Relaxed structures from a DFT study of the gas-phase ligand exchange SnCl2 + AlH3 → SnHCl + AlH2Cl

They can include metastable forms and fragments. Learned potentials proposed many of the starting structures.

A free molecule (2 Cl and 1 Sn atoms, singlet), relaxed in ωB97X-D3(BJ):
3
pbc="F F F"
Sn -0.607 0.819 -0.153
Cl 1.546 0.642 0.765
Cl -0.939 -1.46 -0.612

A free molecule (1 Cl, 1 H and 1 Sn atoms, singlet), relaxed in ωB97X-D3(BJ):
3
pbc="F F F"
Sn -0.586 0.716 -0.237
Cl 1.561 0.286 0.638
H -0.976 -1.002 -0.401

The products' complex (1 Al, 2 Cl, 3 H and 1 Sn atoms, singlet), relaxed in ωB97X-D3(BJ):
7
pbc="F F F"
Sn 0.029 1.503 -1.453
Cl -1.531 0.881 0.561
Cl 1.267 -0.078 2.5
Al 0.154 -0.569 0.784
H 1.043 0.142 -0.508
H -0.7 0.165 -2.34
H -0.263 -2.043 0.456

An intermediate (1 Al, 2 Cl, 3 H and 1 Sn atoms, singlet), relaxed in ωB97X-D3(BJ):
7
pbc="F F F"
Sn 1.389 0.557 1.407
Cl -0.292 -0.27 2.833
Cl 1.158 -1.43 -0.257
Al -0.441 -0.022 -1.03
H -1.874 -0.548 -0.646
H 0.026 0.531 -2.433
H 0.034 1.182 0.126

The reactants' complex (1 Al, 2 Cl, 3 H and 1 Sn atoms, singlet), relaxed in ωB97X-D3(BJ):
7
pbc="F F F"
Sn -0.117 -0.897 0.915
Cl 1.956 -1.803 1.458
Cl -1.166 -2.801 0.085
Al -0.215 1.411 -0.532
H 0.465 0.028 -1.114
H 0.793 2.422 0.132
H -1.717 1.64 -0.944
